Relaxed structures from a DFT study of the reaction H2 → H* + H* (dissociative adsorption) on bare Ir(111)

They can include metastable forms and reference structures, such as a clean host or a free molecule. Learned potentials proposed many of the starting structures, and made any amorphous part.

A slab (H2Ir64), relaxed in r2SCAN+rVV10 with the first 32 atoms held:
66
Lattice="10.8437 0 0 -5.4218 9.3909 0 0 0 22.5" pbc="T T F"
Ir 0 1.565 6
Ir 2.711 1.565 6
Ir 5.422 1.565 6
Ir 8.133 1.565 6
Ir -1.355 3.913 6
Ir 1.355 3.913 6
Ir 4.066 3.913 6
Ir 6.777 3.913 6
Ir -2.711 6.261 6
Ir 0 6.261 6
Ir 2.711 6.261 6
Ir 5.422 6.261 6
Ir -4.066 8.608 6
Ir -1.355 8.608 6
Ir 1.355 8.608 6
Ir 4.066 8.608 6
Ir 1.355 0.783 8.213
Ir 4.066 0.783 8.213
Ir 6.777 0.783 8.213
Ir 9.488 0.783 8.213
Ir 0 3.13 8.213
Ir 2.711 3.13 8.213
Ir 5.422 3.13 8.213
Ir 8.133 3.13 8.213
Ir -1.356 5.478 8.213
Ir 1.355 5.478 8.213
Ir 4.066 5.478 8.213
Ir 6.777 5.478 8.213
Ir -2.711 7.826 8.213
Ir 0 7.826 8.213
Ir 2.711 7.826 8.213
Ir 5.422 7.826 8.213
Ir 2.708 0.002 10.392
Ir 5.42 0.001 10.393
Ir 8.131 0.001 10.393
Ir 10.842 0 10.392
Ir 1.353 2.349 10.394
Ir 4.064 2.349 10.393
Ir 6.775 2.349 10.393
Ir 9.486 2.349 10.393
Ir -0.002 4.697 10.393
Ir 2.708 4.696 10.393
Ir 5.42 4.697 10.392
Ir 8.13 4.697 10.393
Ir -1.358 7.045 10.392
Ir 1.353 7.044 10.393
Ir 4.064 7.044 10.392
Ir 6.775 7.044 10.393
Ir 0 1.564 12.569
Ir 2.712 1.564 12.569
Ir 5.423 1.565 12.569
Ir 8.133 1.565 12.569
Ir -1.355 3.912 12.569
Ir 1.355 3.912 12.571
Ir 4.068 3.912 12.569
Ir 6.778 3.913 12.569
Ir -2.711 6.26 12.569
Ir 0 6.262 12.569
Ir 2.712 6.261 12.569
Ir 5.422 6.26 12.569
Ir -4.066 8.608 12.569
Ir -1.355 8.608 12.569
Ir 1.356 8.608 12.569
Ir 4.067 8.608 12.569
H 1.553 4.294 15.556
H 1.305 3.833 16.087

A slab (H2Ir64), relaxed in r2SCAN+rVV10 with the first 32 atoms held:
66
Lattice="10.8437 0 0 -5.4218 9.3909 0 0 0 22.5" pbc="T T F"
Ir 0 1.565 6
Ir 2.711 1.565 6
Ir 5.422 1.565 6
Ir 8.133 1.565 6
Ir -1.356 3.913 6
Ir 1.356 3.913 6
Ir 4.066 3.913 6
Ir 6.777 3.913 6
Ir -2.711 6.261 6
Ir 0 6.261 6
Ir 2.711 6.261 6
Ir 5.422 6.261 6
Ir -4.066 8.608 6
Ir -1.356 8.608 6
Ir 1.356 8.608 6
Ir 4.066 8.608 6
Ir 1.356 0.783 8.214
Ir 4.066 0.783 8.214
Ir 6.777 0.783 8.214
Ir 9.488 0.783 8.214
Ir 0 3.13 8.214
Ir 2.711 3.13 8.214
Ir 5.422 3.13 8.214
Ir 8.133 3.13 8.214
Ir -1.356 5.478 8.214
Ir 1.356 5.478 8.214
Ir 4.066 5.478 8.214
Ir 6.777 5.478 8.214
Ir -2.711 7.826 8.214
Ir 0 7.826 8.214
Ir 2.711 7.826 8.214
Ir 5.422 7.826 8.214
Ir -0.002 0.002 10.393
Ir 2.709 0 10.393
Ir 5.419 0.001 10.394
Ir 8.13 0.002 10.393
Ir 1.353 2.349 10.394
Ir 4.064 2.349 10.394
Ir 6.775 2.349 10.394
Ir 9.485 2.35 10.394
Ir -0.002 4.696 10.394
Ir 2.708 4.697 10.395
Ir 5.42 4.697 10.393
Ir 8.129 4.698 10.392
Ir -1.358 7.044 10.392
Ir 1.353 7.044 10.393
Ir 4.065 7.045 10.393
Ir 6.775 7.045 10.393
Ir 0 1.564 12.569
Ir 2.713 1.563 12.569
Ir 5.422 1.565 12.569
Ir 8.133 1.564 12.57
Ir -1.356 3.911 12.57
Ir 1.357 3.911 12.574
Ir 4.068 3.912 12.57
Ir 6.778 3.912 12.569
Ir -2.71 6.259 12.569
Ir 0.001 6.26 12.569
Ir 2.713 6.261 12.569
Ir 5.423 6.26 12.569
Ir -4.065 8.608 12.569
Ir -1.355 8.607 12.569
Ir 1.356 8.608 12.57
Ir 4.068 8.608 12.569
H 1.572 4.29 15.563
H 1.26 3.714 15.917

A slab (H2Ir64), relaxed in r2SCAN+rVV10 with the first 32 atoms held:
66
Lattice="10.8437 0 0 -5.4218 9.3909 0 0 0 22.5" pbc="T T F"
Ir 0 1.565 6
Ir 2.711 1.565 6
Ir 5.422 1.565 6
Ir 8.133 1.565 6
Ir -1.355 3.913 6
Ir 1.355 3.913 6
Ir 4.066 3.913 6
Ir 6.777 3.913 6
Ir -2.711 6.261 6
Ir 0 6.261 6
Ir 2.711 6.261 6
Ir 5.422 6.261 6
Ir -4.066 8.608 6
Ir -1.355 8.608 6
Ir 1.355 8.608 6
Ir 4.066 8.608 6
Ir 1.355 0.783 8.213
Ir 4.066 0.783 8.213
Ir 6.777 0.783 8.213
Ir 9.488 0.783 8.213
Ir 0 3.13 8.213
Ir 2.711 3.13 8.213
Ir 5.422 3.13 8.213
Ir 8.133 3.13 8.213
Ir -1.356 5.478 8.213
Ir 1.355 5.478 8.213
Ir 4.066 5.478 8.213
Ir 6.777 5.478 8.213
Ir -2.711 7.826 8.213
Ir 0 7.826 8.213
Ir 2.711 7.826 8.213
Ir 5.422 7.826 8.213
Ir -0.003 0.008 10.39
Ir 2.708 0.003 10.389
Ir 5.421 0 10.388
Ir 8.129 0.002 10.39
Ir 6.776 2.349 10.387
Ir -1.355 2.352 10.395
Ir 1.35 2.356 10.397
Ir 4.061 2.351 10.389
Ir -2.707 4.694 10.391
Ir 0 4.695 10.399
Ir 2.701 4.696 10.397
Ir 5.418 4.697 10.389
Ir -1.351 7.039 10.391
Ir 1.352 7.041 10.395
Ir 4.059 7.042 10.391
Ir 6.774 7.045 10.389
Ir 0 1.526 12.593
Ir 2.73 1.553 12.567
Ir 5.422 1.566 12.565
Ir 8.118 1.556 12.567
Ir -1.401 3.92 12.591
Ir 1.387 3.895 12.625
Ir 4.086 3.903 12.567
Ir 6.775 3.914 12.565
Ir -2.714 6.262 12.565
Ir -0.029 6.296 12.591
Ir 2.744 6.28 12.592
Ir 5.427 6.26 12.564
Ir -4.063 8.605 12.564
Ir -1.358 8.61 12.565
Ir 1.356 8.625 12.567
Ir 4.067 8.608 12.563
H 0.017 3.101 13.61
H 1.388 5.476 13.61

A slab (H2Ir64), relaxed in r2SCAN+rVV10 with the first 32 atoms held:
66
Lattice="10.8437 0 0 -5.4218 9.3909 0 0 0 22.5" pbc="T T F"
Ir 0 1.565 6
Ir 2.711 1.565 6
Ir 5.422 1.565 6
Ir 8.133 1.565 6
Ir -1.355 3.913 6
Ir 1.355 3.913 6
Ir 4.066 3.913 6
Ir 6.777 3.913 6
Ir -2.711 6.261 6
Ir 0 6.261 6
Ir 2.711 6.261 6
Ir 5.422 6.261 6
Ir -4.066 8.608 6
Ir -1.355 8.608 6
Ir 1.355 8.608 6
Ir 4.066 8.608 6
Ir 1.355 0.783 8.213
Ir 4.066 0.783 8.213
Ir 6.777 0.783 8.213
Ir 9.488 0.783 8.213
Ir 0 3.13 8.213
Ir 2.711 3.13 8.213
Ir 5.422 3.13 8.213
Ir 8.133 3.13 8.213
Ir -1.356 5.478 8.213
Ir 1.355 5.478 8.213
Ir 4.066 5.478 8.213
Ir 6.777 5.478 8.213
Ir -2.711 7.826 8.213
Ir 0 7.826 8.213
Ir 2.711 7.826 8.213
Ir 5.422 7.826 8.213
Ir -0.001 0.011 10.39
Ir 2.707 0.01 10.392
Ir 5.42 0.002 10.387
Ir 8.132 0.004 10.39
Ir 6.777 2.349 10.389
Ir -1.35 2.354 10.396
Ir 1.35 2.36 10.406
Ir 4.058 2.352 10.39
Ir -2.704 4.694 10.391
Ir 0.006 4.689 10.406
Ir 2.697 4.69 10.403
Ir 5.415 4.696 10.394
Ir -4.067 7.046 10.388
Ir -1.351 7.039 10.392
Ir 1.353 7.038 10.391
Ir 4.06 7.041 10.395
Ir -0.004 1.528 12.59
Ir 2.735 1.548 12.567
Ir 5.427 1.565 12.565
Ir 8.118 1.557 12.568
Ir -1.389 3.927 12.587
Ir 4.092 3.911 12.566
Ir 6.784 3.916 12.564
Ir -2.71 6.265 12.566
Ir -0.003 6.288 12.566
Ir 2.723 6.284 12.566
Ir 5.43 6.265 12.566
Ir -4.061 8.605 12.566
Ir -1.354 8.609 12.564
Ir 1.358 8.611 12.565
Ir 4.072 8.613 12.565
Ir 1.403 3.94 12.716
H 0.045 3.14 13.608
H 1.768 4.159 14.24

A slab (H2Ir64), relaxed in r2SCAN+rVV10 with the first 32 atoms held:
66
Lattice="10.8437 0 0 -5.4218 9.3909 0 0 0 22.5" pbc="T T F"
Ir 0 1.565 6
Ir 2.711 1.565 6
Ir 5.422 1.565 6
Ir 8.133 1.565 6
Ir -1.355 3.913 6
Ir 1.355 3.913 6
Ir 4.066 3.913 6
Ir 6.777 3.913 6
Ir -2.711 6.261 6
Ir 0 6.261 6
Ir 2.711 6.261 6
Ir 5.422 6.261 6
Ir -4.066 8.608 6
Ir -1.355 8.608 6
Ir 1.355 8.608 6
Ir 4.066 8.608 6
Ir 1.355 0.783 8.213
Ir 4.066 0.783 8.213
Ir 6.777 0.783 8.213
Ir 9.488 0.783 8.213
Ir 0 3.13 8.213
Ir 2.711 3.13 8.213
Ir 5.422 3.13 8.213
Ir 8.133 3.13 8.213
Ir -1.356 5.478 8.213
Ir 1.355 5.478 8.213
Ir 4.066 5.478 8.213
Ir 6.777 5.478 8.213
Ir -2.711 7.826 8.213
Ir 0 7.826 8.213
Ir 2.711 7.826 8.213
Ir 5.422 7.826 8.213
Ir -0.001 0.013 10.401
Ir 2.702 0.011 10.395
Ir 5.418 0.002 10.39
Ir 8.134 0.004 10.391
Ir -1.346 2.347 10.402
Ir 4.051 2.35 10.395
Ir 6.78 2.347 10.394
Ir 1.343 2.355 10.418
Ir -2.701 4.69 10.399
Ir 0.005 4.687 10.401
Ir 2.7 4.69 10.401
Ir 5.413 4.694 10.394
Ir -1.353 7.04 10.394
Ir 1.353 7.039 10.391
Ir 4.061 7.046 10.399
Ir -4.07 7.052 10.394
Ir -0.006 1.553 12.649
Ir 2.729 1.555 12.571
Ir 5.424 1.564 12.566
Ir 8.121 1.562 12.565
Ir -1.37 3.92 12.567
Ir 1.363 3.924 12.649
Ir 4.079 3.913 12.567
Ir 6.777 3.914 12.568
Ir -2.713 6.26 12.568
Ir -0.003 6.271 12.565
Ir 2.717 6.272 12.567
Ir 5.426 6.259 12.569
Ir -4.06 8.597 12.567
Ir -1.354 8.606 12.566
Ir 1.352 8.609 12.566
Ir 4.06 8.598 12.567
H -0.017 1.529 14.234
H 1.378 3.943 14.234

A slab (H2Ir64), relaxed in r2SCAN+rVV10 with the first 32 atoms held:
66
Lattice="10.8437 0 0 -5.4218 9.3909 0 0 0 22.5" pbc="T T F"
Ir 0 1.565 6
Ir 2.711 1.565 6
Ir 5.422 1.565 6
Ir 8.133 1.565 6
Ir -1.356 3.913 6
Ir 1.356 3.913 6
Ir 4.066 3.913 6
Ir 6.777 3.913 6
Ir -2.711 6.261 6
Ir 0 6.261 6
Ir 2.711 6.261 6
Ir 5.422 6.261 6
Ir -4.066 8.608 6
Ir -1.356 8.608 6
Ir 1.356 8.608 6
Ir 4.066 8.608 6
Ir 1.356 0.783 8.214
Ir 4.066 0.783 8.214
Ir 6.777 0.783 8.214
Ir 9.488 0.783 8.214
Ir 0 3.13 8.214
Ir 2.711 3.13 8.214
Ir 5.422 3.13 8.214
Ir 8.133 3.13 8.214
Ir -1.356 5.478 8.214
Ir 1.356 5.478 8.214
Ir 4.066 5.478 8.214
Ir 6.777 5.478 8.214
Ir -2.711 7.826 8.214
Ir 0 7.826 8.214
Ir 2.711 7.826 8.214
Ir 5.422 7.826 8.214
Ir -0.002 0.009 10.391
Ir 2.708 0.008 10.392
Ir 5.419 0.003 10.388
Ir 8.131 0.003 10.387
Ir 6.775 2.348 10.39
Ir -1.354 2.351 10.396
Ir 1.353 2.351 10.4
Ir 4.059 2.351 10.395
Ir -2.708 4.694 10.39
Ir 0.004 4.69 10.397
Ir 2.704 4.691 10.398
Ir 5.414 4.694 10.391
Ir -1.356 7.042 10.389
Ir 1.353 7.042 10.39
Ir 4.064 7.044 10.391
Ir 6.775 7.044 10.389
Ir -0.016 1.52 12.594
Ir 2.729 1.519 12.593
Ir 5.438 1.556 12.568
Ir 8.118 1.555 12.568
Ir -1.388 3.931 12.592
Ir 1.357 3.949 12.624
Ir 4.1 3.931 12.593
Ir 6.779 3.912 12.564
Ir -2.712 6.263 12.564
Ir -0.001 6.279 12.567
Ir 2.713 6.281 12.567
Ir 5.425 6.262 12.564
Ir -4.065 8.604 12.565
Ir -1.354 8.604 12.565
Ir 1.356 8.608 12.565
Ir 4.067 8.605 12.565
H -0.011 3.14 13.607
H 2.735 3.148 13.609
